Relaxed structures from a DFT study of Ti(NH2)I4 adsorbed on N/Ti-terminated TiN(100)

They can include metastable forms and reference structures, such as a clean host or a free molecule. Learned potentials proposed many of the starting structures, and made any amorphous part.

A slab (H2I4N49Ti49), relaxed in rev-vdW-DF2 with the first 48 atoms held:
104
Lattice="10.7848 0 0 -4.148 9.9552 0 0 0 25" pbc="T T F"
N 0.01 0 6
Ti 2.084 0.415 6
N 4.158 0.83 6
Ti 6.232 1.244 6
N 8.306 1.659 6
Ti -0.405 2.074 6
N 1.669 2.489 6
Ti 3.743 2.904 6
N 5.817 3.318 6
Ti 7.891 3.733 6
N -0.82 4.148 6
Ti 1.254 4.563 6
N 3.328 4.978 6
Ti 5.402 5.392 6
N 7.476 5.807 6
Ti -1.234 6.222 6
N 0.84 6.637 6
Ti 2.914 7.052 6
N 4.988 7.466 6
Ti 7.062 7.881 6
N -1.649 8.296 6
Ti 0.425 8.711 6
N 2.499 9.126 6
Ti 4.573 9.54 6
Ti 0.01 0 8.115
N 2.084 0.415 8.115
Ti 4.158 0.83 8.115
N 6.232 1.244 8.115
Ti 8.306 1.659 8.115
N -0.405 2.074 8.115
Ti 1.669 2.489 8.115
N 3.743 2.904 8.115
Ti 5.817 3.318 8.115
N 7.891 3.733 8.115
Ti -0.82 4.148 8.115
N 1.254 4.563 8.115
Ti 3.328 4.978 8.115
N 5.402 5.392 8.115
Ti 7.476 5.807 8.115
N -1.234 6.222 8.115
Ti 0.84 6.637 8.115
N 2.914 7.052 8.115
Ti 4.988 7.466 8.115
N 7.062 7.881 8.115
Ti -1.649 8.296 8.115
N 0.425 8.711 8.115
Ti 2.499 9.126 8.115
N 4.573 9.54 8.115
N 0.006 -0.001 10.243
Ti 2.092 0.408 10.213
N 4.159 0.826 10.238
Ti 6.236 1.223 10.211
N 8.308 1.655 10.245
Ti -0.407 2.075 10.221
N 1.667 2.491 10.242
Ti 3.74 2.925 10.211
N 5.816 3.324 10.239
Ti 7.885 3.737 10.214
N -0.816 4.148 10.245
Ti 1.273 4.592 10.225
Ti 5.364 5.426 10.224
N 7.473 5.808 10.24
Ti -1.209 6.229 10.217
Ti 7.033 7.874 10.221
N -1.649 8.295 10.245
Ti 0.461 8.684 10.224
Ti 4.556 9.505 10.227
N 3.324 4.991 10.268
N 0.853 6.638 10.273
N 4.976 7.466 10.26
N 2.502 9.113 10.268
Ti 2.914 7.052 10.423
Ti 0.019 0.013 12.229
Ti 4.148 0.832 12.224
Ti 8.313 1.671 12.238
Ti 1.661 2.477 12.234
Ti 5.825 3.317 12.227
Ti -0.824 4.136 12.24
Ti 7.485 5.799 12.221
Ti -1.653 8.303 12.235
N 6.221 1.287 12.285
N 3.749 2.862 12.284
N 1.239 4.536 12.334
N 5.425 5.385 12.335
N -1.271 6.213 12.302
N 7.089 7.887 12.342
N 0.405 8.724 12.331
N 4.593 9.562 12.34
N 2.085 0.414 12.375
N -0.404 2.072 12.38
N 7.889 3.735 12.376
Ti 3.332 4.927 12.381
Ti 0.792 6.625 12.393
Ti 5.018 7.474 12.432
Ti 2.486 9.175 12.38
N 2.903 7.05 12.57
N 5.042 7.481 14.537
Ti 3.013 7.071 14.704
H 5.587 6.755 15.016
H 5.266 8.36 15.017
I 3.529 4.362 15.126
I 2.44 9.768 15.125
I 0.26 6.519 15.183
I 3.434 7.155 17.503

A slab (H2I4N49Ti49, net moment 0.4 μB), relaxed in rev-vdW-DF2 with the first 48 atoms held:
104
Lattice="10.7848 0 0 -4.148 9.9552 0 0 0 25" pbc="T T F"
N 0.01 0 6
Ti 2.084 0.415 6
N 4.158 0.83 6
Ti 6.232 1.244 6
N 8.306 1.659 6
Ti -0.405 2.074 6
N 1.669 2.489 6
Ti 3.743 2.904 6
N 5.817 3.318 6
Ti 7.891 3.733 6
N -0.82 4.148 6
Ti 1.254 4.563 6
N 3.328 4.978 6
Ti 5.402 5.392 6
N 7.476 5.807 6
Ti -1.234 6.222 6
N 0.84 6.637 6
Ti 2.914 7.052 6
N 4.988 7.466 6
Ti 7.062 7.881 6
N -1.649 8.296 6
Ti 0.425 8.711 6
N 2.499 9.126 6
Ti 4.573 9.54 6
Ti 0.01 0 8.115
N 2.084 0.415 8.115
Ti 4.158 0.83 8.115
N 6.232 1.244 8.115
Ti 8.306 1.659 8.115
N -0.405 2.074 8.115
Ti 1.669 2.489 8.115
N 3.743 2.904 8.115
Ti 5.817 3.318 8.115
N 7.891 3.733 8.115
Ti -0.82 4.148 8.115
N 1.254 4.563 8.115
Ti 3.328 4.978 8.115
N 5.402 5.392 8.115
Ti 7.476 5.807 8.115
N -1.234 6.222 8.115
Ti 0.84 6.637 8.115
N 2.914 7.052 8.115
Ti 4.988 7.466 8.115
N 7.062 7.881 8.115
Ti -1.649 8.296 8.115
N 0.425 8.711 8.115
Ti 2.499 9.126 8.115
N 4.573 9.54 8.115
Ti 2.048 0.436 10.223
N 4.154 0.829 10.239
Ti 6.252 1.249 10.211
Ti 3.723 2.899 10.211
N 5.821 3.319 10.239
Ti 7.927 3.711 10.223
Ti 1.236 4.538 10.227
N 3.325 4.979 10.245
Ti 5.409 5.389 10.217
N 7.478 5.804 10.241
Ti -1.231 6.201 10.217
N 0.841 6.634 10.245
Ti 2.914 7.052 10.225
N 4.986 7.47 10.245
Ti 7.058 7.902 10.217
N -1.651 8.299 10.241
Ti 0.418 8.714 10.217
N 2.502 9.125 10.245
Ti 4.591 9.566 10.227
N 0.006 0.012 10.272
N 8.317 1.66 10.265
N 1.658 2.488 10.265
N -0.816 4.136 10.272
Ti -0.405 2.074 10.391
Ti 4.16 0.825 12.23
Ti 5.816 3.323 12.23
Ti 3.334 4.984 12.241
Ti 7.472 5.805 12.231
Ti 0.845 6.645 12.24
Ti 4.982 7.458 12.24
Ti -1.645 8.298 12.231
Ti 2.493 9.119 12.241
N 2.099 0.404 12.329
N 6.196 1.237 12.283
N 3.78 2.911 12.283
N 7.876 3.744 12.329
N 1.268 4.584 12.334
N -1.241 6.256 12.299
N 7.068 7.847 12.299
N 4.559 9.519 12.334
Ti 8.266 1.651 12.362
Ti 1.71 2.497 12.362
Ti -0.823 4.169 12.382
N 5.405 5.391 12.378
N 2.914 7.052 12.382
N 0.422 8.712 12.378
Ti -4.135 9.934 12.382
N -0.405 2.074 12.601
Ti -0.405 2.074 15.009
I 7.595 1.519 15.129
I 2.38 2.628 15.129
I -0.958 4.813 15.181
I 6.785 9.29 15.181
N -0.405 2.074 16.921
H -0.152 1.279 17.508
H -0.657 2.869 17.508
